Relaxed structures from a DFT study of an S vacancy near the interface of amorphous Al2O3 on monolayer MoS2

They can include metastable forms and reference structures, such as a clean host or a free molecule. Learned potentials proposed many of the starting structures, and made any amorphous part.

A reaction's end (Al60H10Mo16O94S31), relaxed in r2SCAN+rVV10:
211
Lattice="12.6898 0 0 0 10.9897 0 0 0 19.6064" pbc="T T T"
S 3.822 6.989 1.403
S 3.811 1.508 1.517
S 6.985 1.506 1.53
S 8.58 4.243 1.538
S 11.755 4.246 1.543
S 2.209 4.265 1.512
S 5.415 4.258 1.476
S 0.647 6.982 1.471
S 6.989 6.973 1.477
S 10.152 6.999 1.53
S 2.253 9.748 1.483
S 5.383 9.749 1.478
S 8.576 9.749 1.524
S 0.623 1.519 1.622
S 10.161 1.504 1.554
S 11.714 9.746 1.551
Mo 2.283 6.121 2.988
Mo 5.354 6.105 2.984
Mo 0.661 8.812 3.04
Mo 3.824 8.757 2.983
Mo 6.962 8.813 3.041
Mo 2.248 0.579 3.085
Mo 5.388 0.583 3.072
Mo 8.559 0.584 3.095
Mo 11.739 0.577 3.12
Mo 6.977 3.345 3.084
Mo 10.165 3.342 3.106
Mo 0.655 3.368 3.128
Mo 3.818 3.369 3.054
Mo 8.561 6.077 3.08
Mo 11.759 6.091 3.072
Mo 10.148 8.823 3.1
S 3.819 1.523 4.622
S 6.96 1.503 4.646
S 5.358 4.329 4.6
S 11.755 4.292 4.644
S 2.295 4.361 4.614
S 0.733 7.004 4.594
S 6.896 6.997 4.592
S 10.155 6.993 4.642
S 2.28 9.643 4.573
S 5.355 9.668 4.588
S 8.535 9.726 4.637
S 11.77 9.713 4.643
S 0.662 1.499 4.667
S 10.15 1.501 4.66
S 8.56 4.254 4.656
H 4.195 6.5 6.142
H 4.071 7.23 6.233
H 1.866 10.672 6.566
H 8.265 7.022 6.762
H 8.982 2.163 7.111
H 3.159 2.384 7.295
O 2.187 2.689 7.339
O 11.285 3.584 7.343
O 2.212 10.953 7.424
O 10.482 9.208 7.639
O 11.596 6.649 7.688
O 8.458 6.946 7.709
O 12.281 0.702 7.819
O 4.657 2.094 7.772
O 0.692 8.956 7.848
O 9.382 1.72 7.866
O 6.58 4.614 8.005
O 1.012 5.397 8.048
O 3.791 4.836 8.114
Al 11.941 4.959 8.114
Al 1.28 1.366 8.203
Al 11.187 2.092 8.175
Al 10.168 7.614 8.179
Al 11.932 9.931 8.204
Al 0.716 7.203 8.294
O 2.661 7.632 8.338
Al 5.188 3.659 8.403
O 4.479 9.944 8.431
Al 2.131 4.103 8.47
Al 2.457 9.436 8.465
Al 7.065 6.129 8.61
O 5.559 7.188 8.602
Al 5.091 0.666 8.69
Al 3.896 6.468 8.767
O 6.76 1.129 9.123
O 0.439 2.822 9.186
Al 8.473 1.461 9.393
Al 5.465 8.784 9.377
O 2.302 1.156 9.644
O 10.826 1.99 9.941
O 11.513 4.905 9.85
O 10.044 7.293 9.89
O 0.186 7.375 10.001
O 11.955 9.958 9.992
O 9.303 0.102 10.156
O 5.194 3.443 10.197
O 2.559 3.811 10.159
O 6.833 9.405 10.243
O 2.102 9.713 10.233
O 7.548 6.244 10.312
O 4.796 0.6 10.502
O 3.642 6.214 10.527
Al 1.545 2.429 10.638
O 7.957 2.631 10.636
Al 11.712 3.355 10.676
Al 11.473 6.48 10.748
Al 11.166 0.346 10.806
Al 3.064 0.202 10.95
Al 6.139 1.977 10.864
O 4.594 8.623 10.899
Al 0.522 8.916 10.9
Al 3.93 4.503 11.109
Al 8.176 10.165 11.084
Al 8.875 7.211 11.312
O 0.116 0.96 11.382
Al 3.366 7.608 11.64
O 0.427 3.297 11.83
Al 6.779 5.67 11.784
O 9.11 8.899 11.846
Al 5.572 10.007 11.754
O 6.999 0.24 11.995
O 10.494 3.606 12.026
O 2.553 1.726 12.135
Al 8.78 3.186 12.061
O 10.183 6.302 12.099
O 1.708 7.996 12.139
O 12.514 5.765 12.246
O 5.259 5.023 12.289
O 11.996 8.483 12.309
O 3.853 10.408 12.426
O 10.585 10.899 12.495
O 5.809 2.341 12.63
O 2.814 4.441 12.64
O 7.651 4.379 12.685
O 7.68 6.861 12.738
Al 0.701 1.595 12.908
Al 10.497 9.18 13.023
Al 0.944 4.49 13.087
Al 10.889 5.012 13.091
Al 0.407 7.233 13.129
O 8.766 1.868 13.203
O 6.154 9.084 13.193
O 3.956 7.186 13.323
Al 7.027 1.31 13.622
Al 3.154 2.765 13.613
Al 10.265 1.116 13.708
Al 6.03 3.881 13.691
O 1.362 0.091 13.797
Al 3.098 10.88 13.881
Al 3.328 5.653 14.022
O 11.949 1.61 14.081
O 1.422 2.915 14.132
Al 8.053 5.799 14.106
O 1.499 5.939 14.145
Al 4.862 8.448 14.173
O 12.126 4.409 14.302
O 9.586 4.877 14.313
O 4.281 3.947 14.486
O 9.414 8.716 14.468
O 3.692 1.355 14.661
O 12.039 7.214 14.662
O 6.825 2.682 14.825
O 6.501 5.319 14.81
Al 7.44 9.202 14.76
O 6.9 10.967 14.806
O 3.606 9.547 14.938
O 11.663 9.813 14.908
Al 0.204 0.028 15.103
O 9.73 0.497 15.218
Al 12.543 2.896 15.382
O 5.98 8.298 15.506
Al 0.011 5.707 15.659
O 8.412 6.643 15.721
O 3.59 5.93 15.822
Al 10.081 7.192 15.761
Al 9.865 4.413 16.036
Al 12.49 8.441 15.986
Al 9.986 9.862 16.024
O 10.757 2.885 16.225
O 1.092 9.7 16.227
O 0.455 1.359 16.26
Al 4.377 4.396 16.253
Al 4.039 1.502 16.413
O 10.964 5.738 16.401
O 8.203 9.687 16.434
O 0.631 4.18 16.473
Al 2.834 9.587 16.519
Al 7.025 0.086 16.648
Al 6.98 2.821 16.592
Al 7.049 5.579 16.598
O 0.919 7.072 16.616
Al 9.809 1.463 16.684
O 3.31 3.077 16.822
O 8.293 4.201 16.783
O 10.85 8.414 16.772
O 5.695 1.385 16.888
O 8.12 1.506 17.147
O 5.864 4.156 17.056
Al 2.588 6.679 17.122
O 2.972 0.261 17.203
Al 5.525 8.141 17.198
O 3.592 8.202 17.334
O 10.541 0.066 17.478
Al 1.917 3.879 17.62
Al 1.315 0.831 17.679
O 6.279 6.715 17.689
O 5.899 9.856 17.684
H 11.289 10.927 18.087
O 2.559 5.351 18.215
H 5.389 10.298 18.372
O 1.466 2.411 18.547
O 0.35 10.866 18.741
H 0.483 9.929 18.888
H 1.048 2.392 19.427

A reaction's end (Al60H10Mo16O94S31), relaxed in r2SCAN+rVV10:
211
Lattice="12.6898 0 0 0 10.9897 0 0 0 19.6064" pbc="T T T"
S 3.611 1.611 1.536
S 6.771 1.578 1.523
S 9.947 1.611 1.53
S 5.196 4.295 1.476
S 8.373 4.343 1.509
S 11.561 4.359 1.526
S 0.439 7.099 1.474
S 3.628 7.091 1.504
S 6.82 7.12 1.476
S 9.957 7.114 1.506
S 5.168 9.831 1.523
S 8.35 9.848 1.523
S 2.041 9.872 1.502
S 11.495 9.872 1.52
S 0.42 1.65 1.609
S 2.021 4.386 1.554
Mo 5.261 6.131 3.009
Mo 0.417 8.945 3.031
Mo 2.025 0.702 3.093
Mo 5.183 0.671 3.087
Mo 8.356 0.683 3.085
Mo 11.526 0.698 3.099
Mo 6.78 3.419 3.067
Mo 0.449 3.488 3.129
Mo 3.626 3.455 3.088
Mo 9.961 3.452 3.078
Mo 8.374 6.185 3.055
Mo 11.548 6.207 3.06
Mo 2.015 6.286 3.052
Mo 3.53 8.897 3.054
Mo 6.769 8.911 3.075
Mo 9.941 8.939 3.081
H 2.866 7.548 4.129
H 4.31 6.646 4.302
S 3.614 1.612 4.64
S 6.771 1.594 4.644
S 9.942 1.62 4.637
S 5.214 4.36 4.624
S 8.366 4.355 4.626
S 11.533 4.405 4.63
S 2.071 4.468 4.632
S 0.437 7.145 4.622
S 6.771 7.077 4.612
S 9.953 7.105 4.621
S 1.985 9.821 4.598
S 5.135 9.778 4.615
S 8.347 9.839 4.643
S 11.54 9.845 4.63
S 0.436 1.627 4.663
H 1.886 10.665 6.584
H 8.302 6.999 6.761
H 9.013 2.085 7.086
H 3.179 2.372 7.3
O 2.208 2.679 7.346
O 11.335 3.563 7.334
O 2.242 10.947 7.44
O 10.511 9.196 7.647
O 11.617 6.633 7.684
O 8.484 6.933 7.71
O 12.311 0.688 7.826
O 4.679 2.084 7.774
O 9.416 1.701 7.871
O 0.719 8.945 7.851
O 6.61 4.601 8.01
O 1.038 5.388 8.049
O 3.819 4.833 8.102
Al 11.967 4.944 8.113
Al 1.306 1.357 8.217
Al 11.217 2.078 8.177
Al 10.193 7.601 8.181
Al 11.96 9.919 8.212
Al 0.74 7.192 8.288
O 2.7 7.618 8.296
Al 5.214 3.65 8.399
O 4.509 9.936 8.434
Al 2.162 4.1 8.466
Al 2.493 9.422 8.46
Al 7.09 6.119 8.607
O 5.583 7.181 8.584
Al 5.119 0.657 8.692
Al 3.924 6.46 8.764
O 6.789 1.122 9.123
O 0.463 2.809 9.199
Al 8.504 1.451 9.397
Al 5.497 8.774 9.373
O 2.33 1.149 9.656
O 11.54 4.891 9.849
O 10.848 1.979 9.942
O 10.073 7.28 9.891
O 0.216 7.362 9.998
O 11.985 9.948 9.998
O 9.331 0.091 10.162
O 5.219 3.435 10.196
O 2.589 3.807 10.155
O 6.863 9.395 10.242
O 2.135 9.695 10.23
O 7.57 6.24 10.311
O 4.825 0.59 10.506
O 3.667 6.21 10.522
Al 1.579 2.426 10.646
O 7.985 2.622 10.638
Al 11.745 3.34 10.675
Al 11.502 6.465 10.748
Al 11.191 0.335 10.811
Al 6.167 1.972 10.863
O 4.627 8.611 10.897
Al 0.551 8.903 10.9
Al 3.094 0.189 10.952
Al 3.959 4.498 11.109
Al 8.204 10.153 11.088
Al 8.904 7.2 11.312
O 0.138 0.952 11.39
Al 3.395 7.603 11.641
O 0.458 3.289 11.834
Al 6.806 5.663 11.785
O 9.139 8.887 11.847
Al 5.601 9.997 11.754
O 7.027 0.228 11.999
O 10.525 3.593 12.028
O 2.582 1.717 12.141
Al 8.809 3.177 12.063
O 10.211 6.288 12.098
O 1.735 7.987 12.139
O 12.542 5.756 12.247
O 5.286 5.017 12.289
O 12.024 8.472 12.311
O 3.878 10.394 12.428
O 10.611 10.888 12.5
O 5.838 2.332 12.63
O 2.842 4.434 12.64
O 7.678 4.37 12.684
O 7.71 6.852 12.738
Al 0.727 1.587 12.914
Al 10.524 9.169 13.024
Al 0.974 4.483 13.091
Al 10.917 4.999 13.092
Al 0.435 7.225 13.131
O 8.794 1.859 13.205
O 6.181 9.075 13.196
O 3.984 7.18 13.324
Al 7.056 1.301 13.624
Al 3.182 2.757 13.618
Al 10.293 1.108 13.712
Al 6.058 3.872 13.693
O 1.389 0.084 13.804
Al 3.126 10.873 13.884
Al 3.357 5.646 14.022
O 11.977 1.603 14.088
O 1.451 2.909 14.137
Al 8.083 5.79 14.106
O 1.528 5.932 14.147
Al 4.888 8.442 14.177
O 12.155 4.403 14.306
O 9.613 4.865 14.313
O 4.308 3.94 14.489
O 9.445 8.707 14.471
O 3.72 1.346 14.665
O 12.07 7.21 14.666
O 6.852 2.674 14.826
O 6.53 5.311 14.809
Al 7.468 9.195 14.765
O 6.928 10.959 14.81
O 3.631 9.54 14.944
O 11.693 9.809 14.918
Al 0.232 0.024 15.111
O 9.756 0.491 15.222
Al 12.571 2.891 15.388
O 6.006 8.296 15.511
Al 0.039 5.701 15.663
O 8.44 6.634 15.72
O 3.62 5.926 15.821
Al 10.106 7.188 15.764
Al 9.892 4.407 16.037
Al 12.519 8.435 15.991
Al 10.016 9.857 16.029
O 10.784 2.879 16.229
O 1.119 9.696 16.241
O 0.485 1.356 16.267
Al 4.4 4.39 16.257
Al 4.065 1.494 16.418
O 10.99 5.733 16.402
O 8.231 9.679 16.437
O 0.658 4.175 16.48
Al 2.862 9.582 16.526
Al 7.005 2.812 16.593
Al 7.076 5.57 16.597
O 0.949 7.065 16.62
Al 7.051 0.077 16.654
Al 9.834 1.459 16.687
O 3.335 3.069 16.825
O 8.32 4.192 16.783
O 10.878 8.407 16.777
O 5.721 1.375 16.89
O 5.89 4.147 17.055
Al 2.619 6.673 17.122
O 2.997 0.257 17.212
O 8.145 1.499 17.15
Al 5.555 8.134 17.204
O 3.621 8.197 17.339
O 10.565 0.062 17.484
Al 1.947 3.874 17.627
Al 1.341 0.83 17.689
O 6.307 6.705 17.688
O 5.933 9.846 17.699
H 11.317 10.933 18.09
O 2.599 5.344 18.214
H 5.431 10.28 18.399
O 1.499 2.408 18.562
O 0.357 10.879 18.75
H 0.471 9.935 18.87
H 1.022 2.408 19.413

A reaction's end (Al60H10Mo16O94S31), relaxed in r2SCAN+rVV10:
211
Lattice="12.6898 0 0 0 10.9897 0 0 0 19.6064" pbc="T T T"
S 3.765 7.05 1.401
S 3.755 1.571 1.513
S 6.927 1.569 1.525
S 10.103 1.567 1.549
S 2.148 4.324 1.51
S 5.357 4.32 1.472
S 8.522 4.306 1.532
S 11.698 4.307 1.539
S 0.591 7.043 1.466
S 6.931 7.036 1.473
S 10.096 7.062 1.524
S 2.2 9.809 1.482
S 5.325 9.811 1.475
S 8.518 9.812 1.52
S 11.656 9.809 1.545
S 0.564 1.582 1.618
Mo 2.226 6.181 2.985
Mo 5.298 6.166 2.981
Mo 3.767 8.818 2.982
Mo 0.603 8.874 3.035
Mo 6.906 8.875 3.038
Mo 2.19 0.642 3.081
Mo 5.332 0.645 3.068
Mo 8.501 0.647 3.09
Mo 11.681 0.639 3.116
Mo 0.596 3.43 3.126
Mo 3.761 3.431 3.051
Mo 6.919 3.408 3.079
Mo 10.107 3.406 3.101
Mo 8.505 6.139 3.075
Mo 11.702 6.153 3.067
Mo 10.092 8.886 3.095
S 3.763 1.585 4.617
S 6.903 1.567 4.641
S 2.237 4.42 4.613
S 5.301 4.392 4.597
S 11.694 4.355 4.642
S 0.675 7.066 4.589
S 6.842 7.058 4.587
S 10.1 7.056 4.637
S 2.221 9.706 4.566
S 5.298 9.733 4.585
S 8.478 9.79 4.633
S 11.713 9.775 4.639
S 0.605 1.56 4.665
S 10.091 1.565 4.653
S 8.502 4.318 4.651
H 3.922 6.796 6.077
H 4.462 7.264 6.286
H 1.89 10.656 6.569
H 8.283 7.001 6.762
H 8.989 2.111 7.098
H 3.173 2.364 7.298
O 2.201 2.67 7.341
O 11.311 3.558 7.336
O 2.229 10.934 7.431
O 10.497 9.188 7.642
O 11.608 6.626 7.687
O 8.471 6.926 7.709
O 12.296 0.682 7.821
O 4.671 2.074 7.772
O 0.706 8.935 7.849
O 9.395 1.695 7.866
O 6.597 4.594 8.004
O 1.027 5.377 8.048
O 3.805 4.821 8.111
Al 11.956 4.936 8.111
Al 1.294 1.348 8.208
Al 11.198 2.069 8.17
Al 10.183 7.593 8.18
Al 11.947 9.911 8.206
Al 0.73 7.182 8.297
O 2.67 7.609 8.348
Al 5.202 3.641 8.401
O 4.497 9.924 8.431
Al 2.147 4.086 8.469
Al 2.47 9.414 8.467
Al 7.08 6.108 8.61
O 5.574 7.169 8.6
Al 5.106 0.646 8.691
Al 3.91 6.449 8.77
O 6.776 1.109 9.123
O 0.455 2.803 9.192
Al 8.49 1.44 9.395
Al 5.482 8.765 9.378
O 2.318 1.138 9.648
O 11.528 4.881 9.848
O 10.837 1.969 9.937
O 10.059 7.27 9.89
O 0.198 7.354 10.002
O 11.97 9.938 9.994
O 9.319 0.081 10.159
O 5.211 3.424 10.197
O 2.578 3.794 10.158
O 6.849 9.384 10.245
O 2.116 9.694 10.235
O 7.562 6.225 10.313
O 4.812 0.58 10.503
O 3.662 6.194 10.53
Al 1.565 2.413 10.641
O 7.973 2.611 10.636
Al 11.732 3.33 10.672
Al 11.487 6.455 10.747
Al 11.179 0.326 10.807
Al 6.155 1.958 10.863
O 4.61 8.604 10.9
Al 0.536 8.895 10.902
Al 3.08 0.182 10.951
Al 3.949 4.483 11.111
Al 8.193 10.143 11.088
Al 8.891 7.19 11.313
O 0.125 0.943 11.385
Al 3.383 7.589 11.641
O 0.445 3.278 11.831
Al 6.795 5.65 11.786
O 9.127 8.877 11.848
Al 5.589 9.987 11.755
O 7.015 0.219 11.997
O 10.513 3.582 12.025
O 2.569 1.706 12.137
Al 8.798 3.166 12.061
O 10.198 6.278 12.098
O 1.724 7.975 12.139
O 12.529 5.745 12.247
O 5.276 5.002 12.292
O 12.013 8.465 12.313
O 3.869 10.388 12.427
O 10.599 10.878 12.497
O 5.826 2.32 12.63
O 2.831 4.421 12.641
O 7.668 4.358 12.686
O 7.697 6.84 12.739
Al 0.715 1.576 12.909
Al 10.513 9.16 13.024
Al 0.962 4.471 13.089
Al 10.906 4.988 13.091
Al 0.423 7.213 13.13
O 8.783 1.848 13.204
O 6.171 9.064 13.194
O 3.973 7.167 13.324
Al 7.044 1.289 13.623
Al 3.17 2.745 13.615
Al 10.281 1.097 13.71
Al 6.047 3.86 13.693
O 1.378 0.072 13.799
Al 3.114 10.861 13.882
Al 3.346 5.633 14.021
O 11.965 1.591 14.084
O 1.439 2.896 14.134
Al 8.071 5.778 14.107
O 1.517 5.919 14.146
Al 4.878 8.429 14.174
O 12.143 4.39 14.304
O 9.603 4.855 14.313
O 4.298 3.927 14.488
O 9.432 8.695 14.47
O 3.709 1.335 14.662
O 12.057 7.196 14.664
O 6.841 2.661 14.827
O 6.519 5.298 14.811
Al 7.458 9.182 14.762
O 6.918 10.947 14.808
O 3.622 9.528 14.94
O 11.68 9.795 14.913
Al 0.221 0.01 15.105
O 9.746 0.478 15.221
Al 12.56 2.877 15.384
O 5.997 8.279 15.507
Al 0.028 5.689 15.66
O 8.43 6.622 15.721
O 3.609 5.912 15.82
Al 10.097 7.174 15.762
Al 9.882 4.394 16.036
Al 12.508 8.423 15.988
Al 10.005 9.844 16.027
O 10.774 2.866 16.227
O 1.11 9.682 16.231
O 0.474 1.341 16.261
Al 4.394 4.378 16.254
Al 4.057 1.482 16.414
O 10.981 5.719 16.402
O 8.221 9.667 16.436
O 0.648 4.162 16.475
Al 2.852 9.569 16.52
Al 7.042 0.066 16.65
Al 6.997 2.8 16.593
Al 7.066 5.559 16.598
O 0.937 7.052 16.617
Al 9.826 1.445 16.686
O 3.328 3.057 16.822
O 8.311 4.18 16.784
O 10.868 8.395 16.775
O 5.712 1.364 16.89
O 8.137 1.486 17.149
O 5.881 4.136 17.057
Al 2.607 6.661 17.12
O 2.99 0.243 17.205
Al 5.543 8.121 17.199
O 3.61 8.184 17.334
O 10.558 0.048 17.481
Al 1.937 3.861 17.619
Al 1.334 0.815 17.68
O 6.296 6.694 17.689
O 5.919 9.835 17.688
H 11.312 10.914 18.085
O 2.584 5.331 18.212
H 5.41 10.275 18.378
O 1.488 2.395 18.55
O 0.36 10.858 18.742
H 0.496 9.923 18.895
H 1.038 2.381 19.415

A reaction's end (Al60H10Mo16O94S31), relaxed in r2SCAN+rVV10:
211
Lattice="12.6898 0 0 0 10.9897 0 0 0 19.6064" pbc="T T T"
S 6.738 1.707 1.544
S 9.92 1.686 1.539
S 1.981 4.375 1.515
S 8.318 4.432 1.533
S 11.507 4.416 1.514
S 5.154 4.458 1.537
S 0.362 7.201 1.453
S 3.579 7.167 1.513
S 6.755 7.173 1.503
S 9.896 7.191 1.511
S 2.042 9.903 1.544
S 5.162 9.945 1.517
S 8.343 9.948 1.518
S 11.486 9.93 1.541
S 0.392 1.67 1.606
S 3.582 1.688 1.552
Mo 1.92 6.239 3.004
Mo 11.498 6.272 3.043
Mo 2.008 0.75 3.103
Mo 5.167 0.772 3.105
Mo 8.327 0.78 3.092
Mo 11.498 0.755 3.11
Mo 0.399 3.518 3.111
Mo 3.564 3.535 3.102
Mo 6.733 3.54 3.103
Mo 9.918 3.528 3.085
Mo 5.186 6.347 3.068
Mo 8.329 6.27 3.083
Mo 0.399 8.983 3.061
Mo 3.679 8.961 3.073
Mo 6.761 9.02 3.065
Mo 9.915 9.016 3.089
H 4.344 7.597 4.145
H 2.83 6.812 4.303
S 9.915 1.698 4.644
S 1.981 4.477 4.638
S 5.131 4.518 4.636
S 11.498 4.469 4.62
S 0.402 7.163 4.605
S 6.755 7.21 4.647
S 9.93 7.181 4.627
S 2.036 9.827 4.584
S 8.333 9.933 4.646
S 11.52 9.905 4.646
S 0.409 1.672 4.667
S 3.581 1.688 4.651
S 6.744 1.704 4.662
S 8.334 4.443 4.653
S 5.192 9.912 4.656
H 1.953 10.646 6.566
H 8.323 6.986 6.766
H 9.042 2.033 7.077
H 3.2 2.341 7.303
O 2.228 2.648 7.346
O 11.36 3.531 7.324
O 2.271 10.916 7.441
O 10.53 9.165 7.647
O 11.634 6.602 7.684
O 8.504 6.905 7.714
O 12.334 0.656 7.823
O 4.701 2.051 7.77
O 0.739 8.912 7.848
O 9.444 1.665 7.87
O 6.628 4.571 8.004
O 3.837 4.801 8.102
Al 11.986 4.912 8.109
O 1.056 5.357 8.051
Al 1.328 1.323 8.214
Al 11.244 2.05 8.176
Al 10.214 7.571 8.184
Al 11.981 9.888 8.209
Al 0.757 7.16 8.286
O 2.72 7.585 8.293
Al 5.233 3.618 8.398
O 4.536 9.902 8.429
Al 2.18 4.069 8.465
Al 2.51 9.389 8.457
Al 7.11 6.086 8.608
O 5.603 7.147 8.582
Al 5.143 0.624 8.688
Al 3.943 6.427 8.763
O 6.813 1.089 9.118
O 0.478 2.775 9.196
Al 8.529 1.418 9.395
Al 5.519 8.74 9.371
O 2.347 1.116 9.654
O 11.556 4.858 9.846
O 10.865 1.948 9.94
O 10.092 7.249 9.894
O 0.234 7.33 9.996
O 12.005 9.916 9.996
O 9.352 0.057 10.162
O 5.239 3.403 10.193
O 2.607 3.773 10.154
O 6.885 9.36 10.242
O 2.156 9.661 10.226
O 7.589 6.207 10.311
O 4.846 0.558 10.501
O 3.685 6.176 10.521
Al 1.595 2.392 10.643
O 8.006 2.589 10.636
Al 11.762 3.308 10.675
Al 11.521 6.432 10.748
Al 11.21 0.303 10.809
Al 3.114 0.158 10.948
Al 6.188 1.938 10.861
O 4.647 8.578 10.893
Al 0.57 8.87 10.899
Al 3.977 4.464 11.107
Al 8.226 10.119 11.089
Al 8.923 7.168 11.315
O 0.156 0.923 11.386
Al 3.414 7.571 11.638
O 0.476 3.257 11.832
Al 6.825 5.629 11.784
Al 5.622 9.963 11.751
O 9.16 8.855 11.851
O 7.047 0.195 11.996
O 10.543 3.56 12.027
O 2.601 1.685 12.138
Al 8.828 3.144 12.062
O 10.229 6.253 12.099
O 1.754 7.954 12.137
O 12.561 5.723 12.246
O 5.304 4.983 12.287
O 12.044 8.44 12.311
O 3.899 10.361 12.423
O 10.631 10.856 12.499
O 5.857 2.299 12.628
O 2.861 4.401 12.638
O 7.696 4.336 12.684
O 7.728 6.818 12.739
Al 0.745 1.555 12.911
Al 10.547 9.139 13.03
Al 0.992 4.45 13.09
Al 10.936 4.966 13.093
Al 0.454 7.191 13.131
O 8.812 1.826 13.204
O 6.201 9.041 13.192
O 4.003 7.146 13.32
Al 7.074 1.266 13.622
Al 3.2 2.723 13.615
Al 10.311 1.075 13.711
Al 6.076 3.837 13.692
O 1.407 0.05 13.796
Al 3.144 10.839 13.878
Al 3.377 5.612 14.019
O 11.995 1.571 14.085
O 1.469 2.875 14.134
Al 8.101 5.754 14.106
O 1.548 5.899 14.145
Al 4.908 8.408 14.173
O 12.174 4.369 14.306
O 9.631 4.829 14.313
O 4.327 3.905 14.486
O 9.46 8.672 14.471
O 3.738 1.312 14.662
O 12.087 7.173 14.665
O 6.869 2.638 14.826
O 6.548 5.275 14.809
Al 7.488 9.159 14.761
O 6.946 10.924 14.807
O 3.655 9.509 14.938
O 11.706 9.773 14.91
Al 0.252 10.972 15.105
O 9.771 0.455 15.22
Al 12.589 2.854 15.386
O 6.026 8.257 15.506
Al 0.056 5.665 15.663
O 8.458 6.597 15.72
O 3.64 5.892 15.817
Al 10.125 7.151 15.763
Al 9.91 4.37 16.037
Al 12.536 8.399 15.992
Al 10.031 9.822 16.029
O 10.802 2.841 16.229
O 1.142 9.654 16.215
O 0.502 1.316 16.262
Al 4.42 4.356 16.255
Al 4.083 1.458 16.413
O 11.008 5.696 16.402
O 8.246 9.643 16.436
O 0.677 4.139 16.479
Al 2.879 9.546 16.517
Al 7.024 2.776 16.592
Al 7.095 5.535 16.597
O 0.966 7.027 16.619
Al 7.07 0.042 16.65
Al 9.853 1.42 16.688
O 3.354 3.033 16.821
O 8.338 4.156 16.783
O 10.895 8.371 16.774
O 5.737 1.337 16.89
O 8.163 1.463 17.149
O 5.908 4.112 17.055
Al 2.638 6.639 17.118
O 3.014 0.219 17.21
Al 5.574 8.099 17.198
O 3.64 8.163 17.332
O 10.579 0.02 17.482
Al 1.968 3.841 17.622
Al 1.36 0.799 17.686
O 6.327 6.673 17.688
O 5.95 9.811 17.698
H 11.345 10.876 18.071
O 2.624 5.309 18.209
H 5.413 10.262 18.359
O 1.523 2.376 18.559
O 0.348 10.845 18.712
H 0.559 9.968 19.034
H 1.022 2.378 19.396
